Relaxed point defects in Al2Si2O7 (C2/c)

Each is one defect in a periodic cell, named by the atoms that it adds and removes. Nearby atoms may have rearranged, and its site needn't be the most stable one. Unless it was free, the lattice is the bulk crystal's, which may come from another functional.

One O vacancy (Al20O69Si20), relaxed in r2SCAN:
109
Lattice="-10.3654 3.828 0.0003 6.8997 3.828 -8.7466 -17.2862 0 -8.7459" pbc="T T T"
Al -11.673 4.381 -17.307
Si -16.168 5.725 -15.7
O -14.689 5.194 -15.288
Si -20.121 5.71 -14.907
Si -13.19 5.685 -14.913
O -10.128 5.85 -14.28
O -17.033 5.902 -14.301
O -9.762 3.206 -14.029
O -12.477 4.487 -14.04
O -5.544 4.556 -14.033
O -13.18 7.02 -14.045
Al -17.736 4.406 -13.32
Al -10.816 4.376 -13.293
Al -3.863 4.385 -13.317
Al -13.388 3.244 -12.922
Al -6.47 3.278 -12.938
O -18.643 3.131 -12.203
O -11.725 3.129 -12.175
O -4.799 3.128 -12.217
O -21.375 4.426 -12.197
O -14.437 4.423 -12.189
O -7.538 4.46 -12.226
O -17.536 5.61 -11.965
O -14.076 1.762 -11.942
O -10.646 5.594 -11.937
Si -7.563 5.791 -11.353
Si -11.01 1.921 -11.315
Si -14.46 5.76 -11.33
O -16.421 2.423 -10.958
O -9.511 2.405 -10.929
O -12.972 6.259 -10.919
O -6.069 6.279 -10.949
Si -4.582 5.763 -10.551
Si -14.935 1.923 -10.537
Si -18.372 5.765 -10.548
Si -11.481 5.764 -10.518
O -18.746 1.766 -9.921
O -11.834 1.77 -9.889
O -15.314 5.595 -9.925
O -8.399 5.618 -9.932
O -1.495 5.597 -9.909
O -14.227 3.123 -9.66
O -0.39 3.142 -9.664
O -21.083 3.157 -9.665
O -7.304 3.166 -9.717
O -25.328 4.426 -9.663
O -18.344 4.432 -9.677
O -4.598 4.422 -9.699
O 2.344 4.451 -9.666
O -3.858 6.952 -9.67
O -11.494 4.435 -9.643
Al -5.654 3.252 -8.956
Al -19.405 3.25 -8.944
Al -12.561 3.259 -8.926
Al 1.283 3.272 -8.943
Al -15.173 4.379 -8.561
Al -8.191 4.41 -8.568
Al -21.928 4.433 -8.499
Al -1.293 4.397 -8.549
O -6.525 4.533 -7.851
O -16.91 0.654 -7.81
O -22.99 3.245 -7.792
O -16.209 3.183 -7.821
O -9.108 3.179 -7.757
O -2.357 3.223 -7.827
O 4.554 3.224 -7.813
O -20.217 4.516 -7.789
O -13.5 4.528 -7.829
O 0.384 4.543 -7.836
O -19.247 2.033 -7.578
O -5.62 1.994 -7.621
O -8.924 5.873 -7.587
O -1.985 5.876 -7.568
O -12.313 2.083 -7.547
Si -2.398 1.89 -6.962
Si -5.819 5.713 -6.957
Si -9.012 1.835 -6.891
Si -16.185 1.853 -6.948
O -14.677 1.373 -6.581
O -11.271 5.214 -6.559
O -4.328 5.215 -6.556
Si -6.553 1.831 -6.24
Si -13.198 1.904 -6.159
Si -9.773 5.714 -6.173
O -3.269 2.071 -5.566
O -9.948 1.997 -5.512
O -6.666 5.868 -5.543
O -6.461 3.175 -5.374
O -13.29 3.247 -5.315
O 0.584 3.234 -5.33
O -16.08 4.512 -5.341
O -9.057 4.539 -5.277
O -2.118 4.508 -5.298
Al -14.369 4.43 -4.611
Al -7.387 4.401 -4.569
Al -16.887 3.252 -4.178
Al -9.919 3.25 -4.174
Al -3.029 3.253 -4.187
O -15.212 3.162 -3.464
O -7.564 0.613 -3.438
O -8.267 3.161 -3.416
O -10.994 4.415 -3.45
O -10.628 1.771 -3.21
O -3.741 1.779 -3.219
Si -7.547 1.948 -2.57
Si -0.631 1.927 -2.598
O -6.052 2.436 -2.17
Si -4.547 1.96 -1.782
Al -9.089 3.244 -0.19
